Relaxed point defects in MgLu2Se4 (Fd-3m)

Each is one defect in a periodic cell, named by the atoms that it adds and removes. Nearby atoms may have rearranged, and its site needn't be the most stable one. Unless it was free, the lattice is the bulk crystal's, which may come from another functional.

One interstitial Se atom (Lu16Mg8Se33, charge -2), loosely relaxed in r2SCAN+rVV10:
57
Lattice="0 0 11.4064 0 -11.4064 0 11.4064 0 0" pbc="T T T"
Lu 8.498 -8.55 0.026
Se 8.484 -11.3 0.057
Se 5.743 -8.555 0.148
Lu 11.071 -5.577 0.121
Se 0.122 -2.848 0.074
Se 4.871 -5.153 0.547
Mg 1.435 -9.961 1.383
Mg 7.014 -4.232 1.47
Lu 3.097 -5.737 2.552
Se 5.779 -11.357 2.816
Se 8.546 -8.644 2.84
Se 2.842 -2.925 2.777
Lu 8.572 -0.015 2.822
Se 2.951 -8.522 2.913
Se 0.121 -5.627 2.851
Lu 0.076 -2.847 2.854
Se 8.653 -2.808 2.891
Se 11.371 -0.043 2.93
Lu 5.756 -8.572 2.982
Se 5.938 -5.895 3.271
Mg 9.99 -7.069 4.294
Mg 4.262 -1.414 4.286
Se 2.862 -5.74 5.542
Se 8.607 -0.066 5.633
Lu 11.396 -11.385 5.721
Lu 2.804 -8.508 5.727
Se 5.778 -2.885 5.749
Lu 8.572 -2.877 5.685
Se 11.372 -2.77 5.657
Se 2.77 -11.327 5.779
Se 0.021 -8.593 5.808
Se 5.584 -8.522 5.767
Se 8.483 -5.643 5.807
Lu 5.609 -5.707 5.858
Mg 7.159 -9.968 7.139
Mg 1.435 -4.317 7.146
Se 0.021 -11.299 8.513
Se 2.79 -8.569 8.538
Se 8.546 -2.861 8.462
Lu 5.757 -2.718 8.534
Lu 2.803 -11.38 8.598
Se 5.584 -11.34 8.584
Lu 0.001 -8.475 8.632
Se 8.6 -8.475 8.633
Lu 8.498 -5.676 8.558
Se 11.237 -5.702 8.613
Se 5.743 -5.552 8.55
Se 2.952 -2.787 8.586
Mg 9.99 -1.407 10.037
Mg 4.245 -6.939 10.168
Se 2.172 -5.883 11.221
Se 5.94 -2.429 11.212
Se 8.406 -5.782 11.326
Lu 5.61 -11.248 11.399
Se 11.237 -8.493 11.405
Lu 3.099 -3.146 11.371
Se 2.863 -0.157 11.367

One interstitial Se atom (Lu16Mg8Se33, charge -1, atomic moments summing to 0.7 μB), relaxed in r2SCAN+rVV10:
57
Lattice="0 0 11.4064 0 -11.4064 0 11.4064 0 0" pbc="T T T"
Lu 5.634 -11.261 0.011
Lu 8.509 -8.553 0.025
Se 8.494 -11.3 0.062
Se 5.75 -8.552 0.145
Lu 11.096 -5.594 0.106
Se 0.117 -2.86 0.079
Se 4.656 -5.188 0.514
Mg 1.429 -9.961 1.394
Mg 7.037 -4.22 1.48
Lu 3.015 -5.726 2.65
Se 5.779 -11.333 2.825
Se 8.542 -8.623 2.832
Se 0.116 -5.621 2.84
Se 2.83 -2.918 2.783
Lu 8.575 -0.002 2.836
Se 2.957 -8.507 2.897
Lu 0.061 -2.832 2.868
Se 8.655 -2.793 2.907
Se 11.371 -0.035 2.932
Lu 5.761 -8.55 2.968
Se 5.907 -5.815 3.213
Mg 9.993 -7.075 4.298
Mg 4.275 -1.411 4.289
Se 2.878 -5.744 5.57
Se 8.613 -0.058 5.641
Lu 11.402 -11.382 5.724
Lu 2.815 -8.524 5.702
Se 5.604 -8.494 5.745
Lu 8.575 -2.864 5.698
Se 11.372 -2.768 5.665
Se 2.781 -11.334 5.773
Se 0.034 -8.59 5.801
Lu 5.635 -5.69 5.844
Se 8.494 -5.638 5.807
Se 5.779 -2.876 5.773
Mg 7.157 -9.968 7.138
Mg 1.429 -4.306 7.146
Se 0.034 -11.305 8.517
Se 2.785 -8.605 8.502
Se 8.542 -2.869 8.484
Se 5.604 -11.361 8.613
Se 8.597 -8.471 8.636
Lu 11.399 -8.492 8.614
Lu 8.508 -5.675 8.556
Se 11.258 -5.709 8.636
Se 5.749 -5.554 8.554
Se 2.957 -2.804 8.6
Lu 5.761 -2.732 8.556
Lu 2.815 0.001 8.582
Mg 4.282 -7.089 10.018
Mg 9.994 -1.403 10.031
Se 2.254 -5.94 11.165
Se 5.906 -2.487 11.291
Se 11.259 -8.47 11.397
Se 8.419 -5.758 11.35
Lu 3.016 -3.05 11.381
Se 2.878 -0.131 11.364

One interstitial Lu atom (Lu17Mg8Se32, charge +3), relaxed in r2SCAN+rVV10:
57
Lattice="0 0 11.4064 0 -11.4064 0 11.4064 0 0" pbc="T T T"
Lu 5.696 -11.386 0.021
Lu 8.597 -8.589 0.011
Se 5.697 -8.491 0.019
Se 2.883 -5.693 0.011
Lu 5.684 -5.684 0.019
Se 8.492 -5.689 0.014
Lu 11.389 -5.688 0.01
Se 5.691 -2.878 0.019
Lu 2.789 -2.789 0.019
Se 8.464 -11.334 0.111
Se 0.045 -2.919 0.106
Mg 1.412 -9.968 1.411
Mg 7.413 -3.972 1.747
Se 5.784 -11.33 2.789
Se 2.927 -8.45 2.833
Se 8.455 -8.498 2.778
Se 5.688 -5.688 2.823
Se 0.041 -5.596 2.78
Se 2.87 -2.922 2.782
Se 11.381 -11.405 2.928
Lu 8.603 -11.261 2.93
Lu 5.692 -8.587 2.917
Lu 2.784 -5.686 2.913
Lu 0.103 -2.777 2.924
Se 8.771 -2.593 3.105
Mg 9.973 -7.082 4.298
Mg 4.295 -1.408 4.296
Lu 2.78 -8.594 5.597
Se 2.783 -11.372 5.737
Se 8.605 -11.403 5.706
Lu 11.398 -11.392 5.719
Se 0.002 -8.6 5.732
Se 5.599 -8.454 5.661
Se 2.923 -5.775 5.659
Lu 5.693 -5.686 5.724
Se 11.381 -2.776 5.703
Se 8.46 -5.593 5.774
Se 5.782 -2.918 5.781
Lu 8.603 -2.773 5.845
Mg 7.085 -9.97 7.14
Mg 1.413 -4.29 7.142
Se 2.6 -8.771 8.337
Se 0.003 -11.377 8.51
Lu 11.268 -8.599 8.509
Lu 8.594 -5.692 8.519
Lu 5.693 -2.787 8.526
Lu 2.781 -0.105 8.516
Se 11.337 -5.781 8.649
Se 5.695 -5.686 8.616
Se 8.456 -2.926 8.609
Se 8.505 -8.454 8.656
Se 2.928 -2.868 8.66
Se 5.6 -0.042 8.658
Mg 3.997 -7.426 9.687
Mg 9.973 -1.406 10.028
Se 11.34 -8.457 11.328
Se 2.926 -0.043 11.335

One interstitial Lu atom (Lu17Mg8Se32, charge +2, atomic moments summing to 0.5 μB), relaxed in r2SCAN+rVV10:
57
Lattice="0 0 11.4064 0 -11.4064 0 11.4064 0 0" pbc="T T T"
Lu 5.695 -11.388 0.017
Lu 8.57 -8.572 0.017
Se 5.706 -8.523 0.032
Se 2.857 -5.674 0.029
Lu 5.689 -5.685 0.018
Se 8.522 -5.702 0
Lu 11.394 -5.688 0.014
Lu 2.814 -2.802 0.013
Se 5.681 -2.846 0.001
Se 8.471 -11.332 0.099
Se 0.052 -2.912 0.098
Mg 1.406 -9.971 1.413
Mg 7.376 -4 1.711
Se 5.774 -11.326 2.795
Se 2.915 -8.462 2.843
Se 8.466 -8.512 2.79
Se 0.051 -5.605 2.79
Se 2.861 -2.917 2.787
Lu 8.584 -11.277 2.914
Lu 5.691 -8.563 2.891
Lu 2.813 -5.69 2.901
Se 5.679 -5.703 2.857
Lu 0.092 -2.792 2.911
Se 11.371 -0.007 2.929
Se 8.749 -2.622 3.079
Mg 9.979 -7.083 4.299
Mg 4.297 -1.405 4.298
Lu 2.796 -8.584 5.609
Se 2.781 -11.367 5.743
Lu 11.397 -11.391 5.72
Se 0.011 -8.6 5.744
Se 5.607 -8.464 5.656
Se 2.914 -5.768 5.661
Lu 5.693 -5.687 5.724
Se 11.37 -2.774 5.695
Se 8.605 -0.006 5.697
Se 8.47 -5.605 5.776
Se 5.773 -2.909 5.784
Lu 8.583 -2.789 5.831
Mg 7.084 -9.971 7.139
Mg 1.406 -4.29 7.138
Se 2.63 -8.749 8.36
Se 0.011 -11.366 8.511
Lu 11.289 -8.581 8.528
Lu 8.569 -5.686 8.537
Lu 5.692 -2.812 8.547
Lu 2.797 -0.094 8.525
Se 11.33 -5.768 8.645
Se 5.705 -5.671 8.587
Se 2.916 -2.86 8.648
Se 8.467 -2.914 8.597
Se 5.608 -0.047 8.646
Se 8.52 -8.459 8.651
Mg 4.021 -7.386 9.726
Mg 9.978 -1.404 10.027
Se 11.331 -8.463 11.341
Se 2.915 -0.041 11.342

Se in place of one Lu atom (Lu15Mg8Se33, charge -1), relaxed in r2SCAN+rVV10:
56
Lattice="0 0 11.4064 0 -11.4064 0 11.4064 0 0" pbc="T T T"
Se 5.805 -8.681 0.001
Lu 8.584 -8.576 0.003
Se 8.714 -5.801 0.009
Se 8.505 -11.368 0.069
Se 0.034 -2.897 0.066
Mg 7.13 -4.258 1.276
Mg 1.407 -9.997 1.436
Se 5.563 -5.83 2.346
Se 5.734 -11.314 2.817
Se 8.502 -8.639 2.794
Lu 5.706 -8.466 2.78
Se 0.089 -5.664 2.813
Lu 2.925 -5.695 2.774
Se 2.767 -2.895 2.783
Se 2.901 -8.503 2.882
Lu 11.385 -2.881 2.857
Se 8.587 -2.823 2.914
Se 11.32 -0.077 2.914
Lu 8.513 -0.026 2.861
Mg 9.92 -7.094 4.273
Mg 4.322 -1.501 4.28
Se 5.652 -8.392 5.619
Se 3.042 -5.756 5.594
Se 2.806 -11.344 5.722
Se 0.053 -8.607 5.731
Lu 2.852 -8.537 5.665
Se 5.709 -5.785 5.722
Lu 8.514 -2.892 5.709
Se 11.332 -2.828 5.656
Se 8.587 -0.077 5.66
Lu 11.398 -0.018 5.698
Se 8.367 -5.686 5.813
Se 5.742 -3.056 5.784
Mg 7.116 -9.93 7.136
Mg 1.495 -4.313 7.115
Lu 2.876 -11.384 8.52
Se 0.072 -11.326 8.48
Se 2.807 -8.584 8.462
Lu 0.01 -8.523 8.529
Se 8.509 -2.891 8.498
Se 8.631 -8.497 8.62
Lu 8.487 -5.694 8.632
Se 11.325 -5.74 8.582
Lu 5.705 -2.909 8.598
Se 2.902 -2.766 8.604
Se 5.656 -0.065 8.585
Se 5.857 -5.53 9.112
Mg 9.993 -1.409 9.964
Mg 4.261 -7.142 10.074
Se 11.378 -8.506 11.323
Se 2.891 -0.022 11.314
Lu 5.696 -11.387 11.403
Lu 0.013 -5.701 11.398
Se 2.719 -5.595 11.398
Lu 2.829 -2.816 11.399
Se 5.601 -2.681 11.396

Se in place of one Lu atom (Lu15Mg8Se33, charge -3), relaxed in r2SCAN+rVV10:
56
Lattice="0 0 11.4064 0 -11.4064 0 11.4064 0 0" pbc="T T T"
Lu 0.043 -5.717 0
Se 0.12 -2.901 0.042
Lu 2.933 -2.858 0.048
Se 8.562 -11.352 0.056
Se 5.819 -8.673 0.055
Se 2.801 -5.62 0.121
Mg 7.197 -4.289 1.32
Mg 1.485 -9.95 1.451
Se 5.732 -5.816 2.55
Se 5.818 -11.344 2.738
Se 0.059 -5.64 2.726
Se 8.593 -8.632 2.771
Lu 0.036 -2.871 2.848
Se 2.837 -2.859 2.844
Se 8.66 -2.786 2.846
Se 2.943 -8.479 2.934
Lu 5.775 -8.477 2.922
Se 11.399 -0.068 2.885
Lu 8.587 0.001 2.87
Lu 2.995 -5.669 3.014
Mg 10.006 -7.09 4.314
Mg 4.367 -1.323 4.339
Se 4.211 -5.847 5.465
Se 5.758 -8.812 5.594
Se 1.862 -5.828 5.624
Lu 8.493 -2.95 5.648
Se 11.325 -2.737 5.622
Se 8.708 -0.11 5.631
Lu 0.062 -11.398 5.686
Lu 3.034 -8.37 5.743
Se 8.521 -5.665 5.73
Se 2.824 -11.266 5.78
Se 0.068 -8.675 5.756
Se 5.817 -2.746 5.775
Mg 7.194 -10.091 7.109
Mg 1.225 -4.064 7.344
Lu 8.477 -5.764 8.444
Se 0.124 -11.361 8.501
Lu 2.935 -11.348 8.546
Lu 0.045 -8.554 8.523
Se 2.847 -8.553 8.547
Lu 5.751 -2.93 8.473
Se 8.561 -2.936 8.472
Se 8.666 -8.564 8.616
Se 5.798 -5.631 8.629
Se 2.942 -2.753 8.643
Se 5.695 -0.09 8.644
Se 11.31 -5.78 8.662
Mg 10.009 -1.437 9.964
Mg 4.378 -7.051 10.094
Se 11.398 -8.518 11.33
Se 8.692 -5.778 11.286
Se 5.692 -2.762 11.312
Lu 8.587 -8.54 11.404
Se 2.949 -0.046 11.358
Lu 5.757 -0.007 11.402

Se in place of one Lu atom (Lu15Mg8Se33, charge -5), loosely relaxed in r2SCAN+rVV10:
56
Lattice="0 0 11.4064 0 -11.4064 0 11.4064 0 0" pbc="T T T"
Se 8.481 -11.374 0.023
Se 5.745 -8.727 0.022
Se 2.682 -5.657 0.017
Se 0.029 -2.923 0.015
Lu 8.499 -8.554 0.09
Lu 2.85 -2.906 0.082
Mg 7.286 -4.122 1.296
Mg 1.415 -9.99 1.409
Se 5.615 -5.79 1.924
Se 5.746 -11.379 2.669
Se 0.019 -5.652 2.656
Lu 8.5 -11.307 2.842
Se 8.498 -8.591 2.806
Lu 0.09 -2.902 2.832
Se 2.807 -2.903 2.796
Se 2.853 -8.546 2.854
Se 8.66 -2.738 2.867
Se 11.313 -0.089 2.857
Lu 5.701 -8.388 3.016
Lu 3.013 -5.697 3.016
Se 4.88 -6.509 4.899
Mg 10.851 -6.317 5.078
Mg 5.112 -0.53 5.109
Se 5.608 -9.488 5.609
Se 1.888 -5.81 5.593
Lu 8.419 -2.991 5.644
Se 11.243 -2.794 5.623
Se 8.617 -0.165 5.632
Se 2.675 -11.39 5.744
Se 0.014 -8.74 5.748
Lu 3.01 -8.391 5.705
Se 8.499 -5.708 5.694
Se 5.704 -2.891 5.7
Lu 11.389 -0.026 5.655
Mg 7.281 -10.11 7.277
Mg 1.296 -4.131 7.27
Lu 8.42 -5.757 8.411
Lu 5.654 -2.987 8.415
Se 0.026 -11.388 8.477
Lu 2.847 -11.318 8.495
Lu 0.087 -8.57 8.5
Se 2.805 -8.603 8.499
Se 5.704 -5.702 8.512
Se 8.48 -2.931 8.468
Se 11.245 -5.78 8.604
Se 2.876 -2.753 8.648
Se 5.635 -0.161 8.611
Se 8.656 -8.533 8.659
Mg 9.951 -1.452 9.951
Mg 5.129 -6.277 10.881
Se 8.622 -5.766 11.237
Se 5.638 -2.788 11.241
Se 11.312 -8.541 11.311
Se 2.864 -0.091 11.31
Lu 11.397 -5.744 11.37
Lu 5.661 -0.012 11.382

Se in place of one Lu atom (Lu15Mg8Se33, charge -2, atomic moments summing to 0.7 μB), relaxed in r2SCAN+rVV10:
56
Lattice="0 0 11.4064 0 -11.4064 0 11.4064 0 0" pbc="T T T"
Lu 5.752 -11.402 0
Lu 8.587 -8.533 0.003
Lu 0.028 -5.701 0.008
Se 8.553 -11.34 0.06
Se 5.809 -8.644 0.058
Se 2.797 -5.628 0.104
Se 0.113 -2.894 0.054
Lu 2.926 -2.848 0.053
Mg 7.224 -4.234 1.324
Mg 1.455 -9.971 1.43
Se 5.715 -5.796 2.569
Se 5.811 -11.342 2.757
Se 8.567 -8.613 2.786
Se 0.089 -5.648 2.765
Se 2.842 -2.894 2.845
Lu 8.589 -11.397 2.867
Se 2.933 -8.501 2.899
Lu 5.759 -8.507 2.893
Lu 2.971 -5.71 2.942
Lu 0.044 -2.868 2.86
Se 8.665 -2.778 2.862
Se 11.393 -0.066 2.903
Mg 9.995 -7.069 4.334
Mg 4.351 -1.351 4.333
Se 4.484 -6.036 5.353
Se 5.717 -8.83 5.604
Se 11.316 -2.752 5.631
Se 8.676 -0.103 5.635
Lu 0.033 -11.391 5.701
Lu 2.976 -8.455 5.689
Se 2.164 -5.721 5.682
Se 8.457 -5.674 5.724
Lu 8.472 -2.955 5.655
Se 2.801 -11.294 5.774
Se 0.092 -8.635 5.754
Se 5.775 -2.797 5.772
Mg 7.223 -10.079 7.165
Mg 1.22 -4.023 7.379
Lu 8.47 -5.748 8.442
Se 0.114 -11.347 8.508
Se 2.842 -8.557 8.507
Lu 0.043 -8.542 8.535
Lu 5.735 -2.921 8.479
Se 8.544 -2.928 8.475
Lu 2.927 -11.348 8.555
Se 8.665 -8.54 8.622
Se 11.314 -5.771 8.648
Se 5.773 -5.629 8.599
Se 5.689 -0.079 8.645
Se 2.943 -2.738 8.663
Mg 4.351 -7.067 10.049
Mg 9.999 -1.431 9.97
Se 11.391 -8.499 11.336
Se 8.672 -5.766 11.296
Se 5.688 -2.757 11.322
Se 2.948 -0.042 11.361

Se in place of one Lu atom (Lu15Mg8Se33, charge -4, atomic moments summing to 0.6 μB), relaxed in r2SCAN+rVV10:
56
Lattice="0 0 11.4064 0 -11.4064 0 11.4064 0 0" pbc="T T T"
Se 8.472 -11.378 0.02
Se 5.742 -8.712 0.003
Se 2.662 -5.668 0.016
Se 0.021 -2.917 0.02
Lu 8.512 -8.562 0.086
Lu 2.837 -2.902 0.084
Mg 7.277 -4.107 1.314
Mg 1.408 -9.988 1.411
Se 5.577 -5.766 2.033
Se 5.742 -11.394 2.682
Se 0.014 -5.663 2.662
Lu 8.513 -11.313 2.835
Se 8.505 -8.594 2.806
Lu 0.087 -2.899 2.835
Se 2.808 -2.916 2.803
Se 2.866 -8.544 2.858
Lu 5.732 -8.472 2.923
Se 8.662 -2.737 2.875
Se 11.317 -0.088 2.869
Lu 2.94 -5.702 2.956
Se 5.129 -6.615 4.839
Mg 10.917 -6.289 5.107
Mg 5.095 -0.517 5.118
Se 5.577 -9.372 5.631
Se 2.003 -5.805 5.59
Lu 8.416 -2.991 5.648
Se 11.249 -2.8 5.628
Se 8.577 -0.15 5.63
Se 2.661 -11.383 5.733
Se 0.012 -8.734 5.739
Lu 2.939 -8.441 5.703
Se 8.549 -5.704 5.7
Se 5.688 -2.894 5.683
Lu 11.358 -0.031 5.67
Mg 7.28 -10.088 7.294
Mg 1.315 -4.131 7.267
Lu 8.419 -5.751 8.414
Lu 5.646 -2.997 8.405
Se 0.017 -11.382 8.481
Lu 2.832 -11.316 8.501
Lu 0.087 -8.567 8.503
Se 2.808 -8.597 8.487
Se 5.692 -5.716 8.516
Se 8.467 -2.932 8.466
Se 11.251 -5.774 8.596
Se 5.626 -0.16 8.591
Se 8.662 -8.524 8.662
Se 2.874 -2.746 8.654
Mg 9.941 -1.456 9.945
Mg 5.106 -6.267 10.899
Se 5.629 -2.801 11.24
Se 11.316 -8.529 11.313
Se 8.58 -5.768 11.253
Se 2.865 -0.087 11.315
Lu 11.361 -5.727 11.364
Lu 5.659 -0.014 11.378

Se in place of one Mg atom (Lu16Mg7Se33, charge -2), loosely relaxed in r2SCAN+rVV10:
56
Lattice="0 0 11.4064 0 -11.4064 0 11.4064 0 0" pbc="T T T"
Se 8.439 -11.356 0.009
Lu 0.004 -5.813 0.018
Se 0.035 -2.961 0.026
Lu 2.836 -2.796 0.043
Se 5.682 -8.631 0.132
Lu 5.611 -0.037 0.053
Mg 7.101 -4.31 1.445
Se 1.527 -8.497 1.563
Se 8.625 -8.635 2.724
Lu 2.692 -6.083 2.716
Se 5.862 -11.393 2.839
Se 11.353 -5.517 2.806
Se 2.817 -3.078 2.814
Lu 0.05 -2.772 2.824
Lu 8.678 -0.041 2.797
Lu 5.897 -8.576 2.931
Se 5.586 -5.808 2.878
Se 8.616 -2.815 2.885
Se 11.39 -0.071 2.902
Se 3.25 -8.778 3.269
Mg 10.05 -7.147 4.236
Mg 4.218 -1.437 4.219
Se 2.88 -5.803 5.598
Se 11.355 -2.816 5.644
Se 8.645 -0.065 5.615
Lu 0.056 -0.032 5.615
Se 0.136 -8.625 5.699
Se 5.734 -8.476 5.73
Lu 5.668 -5.675 5.655
Se 8.484 -5.653 5.72
Lu 8.567 -2.853 5.667
Se 5.76 -2.899 5.752
Se 2.842 -11.393 5.864
Lu 2.936 -8.569 5.919
Mg 7.134 -10.086 7.131
Mg 1.436 -4.308 7.107
Se 0.016 -11.359 8.44
Lu 11.332 -8.56 8.452
Se 8.542 -8.483 8.542
Se 5.734 -5.657 8.472
Lu 8.542 -5.685 8.526
Se 8.481 -2.902 8.47
Se 2.729 -8.643 8.642
Se 11.323 -5.761 8.582
Lu 5.677 -2.859 8.558
Se 2.895 -2.826 8.613
Se 5.624 -0.072 8.643
Lu 2.808 -0.048 8.679
Mg 4.249 -7.131 10.036
Mg 9.993 -1.419 9.993
Se 11.115 -8.524 11.131
Lu 8.435 -8.551 11.33
Se 8.569 -5.753 11.313
Se 5.654 -2.823 11.345
Se 2.793 -5.546 11.367
Se 2.895 -0.093 11.392

Lu in place of one Se atom (Lu17Mg8Se31, charge +1), relaxed in r2SCAN+rVV10:
56
Lattice="0 0 11.4064 0 -11.4064 0 11.4064 0 0" pbc="T T T"
Lu 5.782 -11.37 0.036
Se 8.684 -5.722 0.019
Se 8.696 -11.312 0.094
Se 5.841 -8.578 0.111
Se 2.827 -5.658 0.107
Se 0.111 -2.753 0.099
Lu 2.948 -2.841 0.05
Mg 0.434 -11.204 0.201
Mg 7.146 -4.253 1.467
Se 5.841 -11.296 2.829
Lu 0.385 -8.623 2.782
Se 8.746 -8.585 2.822
Se 0.082 -5.73 2.82
Se 2.838 -2.955 2.839
Lu 5.869 -8.525 2.881
Lu 2.919 -5.762 2.901
Se 5.694 -5.769 2.946
Lu 0.065 -2.883 2.921
Se 8.682 -2.781 2.922
Se 0.092 -0.009 2.866
Lu 8.627 -0.017 2.903
Mg 4.294 -1.391 4.271
Mg 9.861 -6.908 4.498
Lu 2.919 -8.506 5.644
Se 5.694 -8.461 5.637
Se 8.684 -11.387 5.684
Se 2.827 -11.299 5.748
Se 0.083 -8.586 5.676
Se 2.895 -5.726 5.681
Lu 8.554 -2.762 5.706
Se 11.368 -2.77 5.694
Lu 5.65 -5.652 5.754
Se 5.763 -2.86 5.775
Lu 0.057 -0.001 5.777
Se 8.425 -5.531 5.875
Mg 7.146 -9.94 7.153
Mg 1.47 -4.226 7.18
Se 2.838 -8.568 8.45
Lu 0.065 -8.486 8.523
Se 5.763 -5.632 8.546
Se 8.463 -2.929 8.477
Lu 2.948 -11.356 8.565
Se 8.682 -8.484 8.625
Lu 8.554 -5.7 8.644
Se 11.368 -5.712 8.636
Lu 5.69 -2.838 8.569
Se 0.111 -11.308 8.654
Se 2.923 -2.746 8.66
Se 5.724 -0.031 8.658
Mg 9.894 -1.524 9.882
Mg 4.293 -7.136 10.015
Se 0.092 -8.539 11.396
Lu 8.626 -8.503 11.389
Lu 0.057 -5.629 11.405
Se 5.724 -2.748 11.375
Se 2.984 -0.027 11.38

Lu in place of one Se atom (Lu17Mg8Se31, charge +3), loosely relaxed in r2SCAN+rVV10:
56
Lattice="0 0 11.4064 0 -11.4064 0 11.4064 0 0" pbc="T T T"
Se 2.972 -11.403 0.003
Lu 5.765 -11.376 0.03
Se 0.089 -8.524 0.006
Se 8.702 -5.729 0.003
Lu 2.968 -2.814 0.047
Se 8.709 -11.307 0.099
Se 5.835 -8.579 0.129
Se 2.817 -5.633 0.126
Se 0.104 -2.745 0.102
Mg 0.398 -11.239 0.164
Mg 7.157 -4.253 1.452
Se 5.835 -11.277 2.827
Lu 0.616 -8.64 2.769
Se 8.76 -8.599 2.806
Se 0.096 -5.784 2.81
Se 2.82 -2.947 2.837
Se 0.09 -11.403 2.882
Lu 5.876 -8.507 2.9
Lu 2.967 -5.735 2.915
Lu 0.067 -2.893 2.933
Se 8.699 -2.784 2.921
Lu 8.598 -0.028 2.907
Se 5.714 -5.758 2.957
Mg 4.281 -1.372 4.276
Mg 9.804 -6.936 4.47
Se 0.096 -8.595 5.624
Se 5.714 -8.449 5.648
Se 8.702 -11.403 5.677
Lu 2.967 -8.491 5.67
Se 2.894 -5.728 5.678
Lu 8.508 -2.779 5.709
Se 11.344 -2.789 5.682
Se 2.816 -11.28 5.774
Lu 5.655 -5.634 5.772
Se 5.737 -2.85 5.774
Lu 0.062 -0.049 5.803
Se 8.42 -5.535 5.871
Mg 7.157 -9.954 7.153
Mg 1.481 -4.227 7.179
Se 2.82 -8.57 8.458
Lu 0.067 -8.473 8.517
Se 8.441 -2.942 8.465
Lu 2.969 -11.36 8.592
Se 8.698 -8.485 8.621
Lu 8.508 -5.697 8.627
Se 11.343 -5.724 8.616
Se 5.737 -5.632 8.557
Lu 5.673 -2.84 8.567
Se 0.104 -11.304 8.66
Se 2.903 -2.737 8.669
Se 5.729 -0.032 8.663
Mg 9.846 -1.537 9.87
Mg 4.281 -7.13 10.034
Lu 8.599 -8.499 11.378
Lu 0.063 -5.603 11.356
Se 5.729 -2.743 11.375

Lu in place of one Se atom (Lu17Mg8Se31, charge +5), loosely relaxed in r2SCAN+rVV10:
56
Lattice="0 0 11.4064 0 -11.4064 0 11.4064 0 0" pbc="T T T"
Se 2.986 -11.396 0.009
Lu 5.781 -11.378 0.026
Mg 0.421 -11.293 0.12
Se 8.713 -11.307 0.096
Se 0.103 -2.765 0.061
Se 5.855 -8.57 0.191
Se 2.848 -5.605 0.162
Mg 7.164 -4.285 1.389
Lu 0.097 -8.728 2.66
Se 5.857 -11.21 2.834
Se 8.845 -8.552 2.848
Se 0.257 -5.843 2.765
Se 2.795 -2.687 2.803
Se 0.085 -0.032 2.848
Lu 6.134 -8.479 2.92
Se 5.72 -5.775 2.943
Lu 3.056 -5.31 2.877
Lu 0.013 -2.896 2.878
Se 8.678 -2.837 2.907
Lu 8.592 -0.109 2.884
Mg 4.372 -1.295 4.332
Mg 10.099 -6.752 4.656
Se 0.263 -8.638 5.554
Se 5.723 -8.458 5.625
Se 2.887 -5.834 5.567
Se 11.365 -2.848 5.628
Se 8.743 -0.006 5.644
Lu 8.521 -2.794 5.709
Se 2.851 -11.241 5.801
Lu 5.663 -5.629 5.771
Se 8.399 -5.557 5.843
Se 5.743 -2.866 5.768
Lu 0.094 -0.116 5.8
Lu 3.061 -8.524 6.094
Mg 7.161 -10.016 7.116
Mg 1.511 -4.273 7.128
Se 8.455 -2.957 8.447
Lu 0.011 -8.525 8.497
Se 5.743 -5.635 8.534
Se 0.103 -11.341 8.633
Se 8.676 -8.497 8.562
Se 11.365 -5.774 8.551
Lu 8.522 -5.696 8.606
Se 2.918 -2.778 8.626
Lu 5.699 -2.833 8.569
Lu 2.969 -0.02 8.624
Se 2.793 -8.601 8.717
Se 5.727 -0.028 8.664
Mg 9.821 -1.538 9.856
Mg 4.371 -7.07 10.106
Lu 8.591 -8.518 11.29
Lu 0.092 -5.599 11.284
Se 0.084 -8.553 11.36
Se 8.741 -5.758 11.394
Lu 2.97 -2.782 11.385
Se 5.727 -2.74 11.375

Lu in place of one Se atom (Lu17Mg8Se31, charge +2, atomic moments summing to 0.5 μB), loosely relaxed in r2SCAN+rVV10:
56
Lattice="0 0 11.4064 0 -11.4064 0 11.4064 0 0" pbc="T T T"
Lu 5.767 -11.377 0.029
Se 8.69 -5.726 0.009
Lu 2.955 -2.823 0.049
Se 8.696 -11.31 0.097
Se 5.837 -8.581 0.117
Se 2.823 -5.642 0.12
Se 0.106 -2.744 0.098
Mg 0.409 -11.226 0.179
Mg 7.15 -4.253 1.457
Se 5.837 -11.289 2.825
Lu 0.504 -8.628 2.777
Se 8.742 -8.598 2.809
Se 0.094 -5.75 2.817
Se 2.832 -2.949 2.84
Lu 5.853 -8.519 2.887
Lu 2.945 -5.745 2.912
Lu 0.066 -2.885 2.924
Se 8.689 -2.786 2.922
Se 0.087 -0.005 2.876
Lu 8.612 -0.026 2.905
Se 5.706 -5.765 2.951
Mg 4.288 -1.38 4.278
Mg 9.833 -6.936 4.47
Se 5.706 -8.455 5.641
Se 8.69 -11.397 5.68
Se 0.093 -8.589 5.656
Lu 2.945 -8.494 5.662
Se 2.906 -5.723 5.683
Lu 8.538 -2.773 5.709
Se 11.36 -2.775 5.689
Se 2.823 -11.286 5.764
Lu 5.667 -5.643 5.763
Se 5.755 -2.855 5.773
Lu 0.059 -0.015 5.788
Se 8.436 -5.537 5.87
Mg 7.15 -9.949 7.153
Mg 1.474 -4.227 7.179
Se 2.832 -8.566 8.458
Lu 0.066 -8.482 8.521
Se 8.45 -2.935 8.471
Lu 2.955 -11.357 8.583
Se 8.689 -8.484 8.621
Lu 8.538 -5.697 8.633
Se 11.36 -5.718 8.631
Se 5.756 -5.633 8.551
Lu 5.678 -2.841 8.566
Se 0.106 -11.308 8.662
Se 2.911 -2.741 8.665
Se 5.724 -0.034 8.658
Mg 9.867 -1.53 9.877
Mg 4.288 -7.128 10.026
Se 0.087 -8.53 11.401
Lu 8.612 -8.502 11.381
Lu 0.059 -5.618 11.391
Se 5.724 -2.748 11.372
Se 2.978 -0.011 11.395
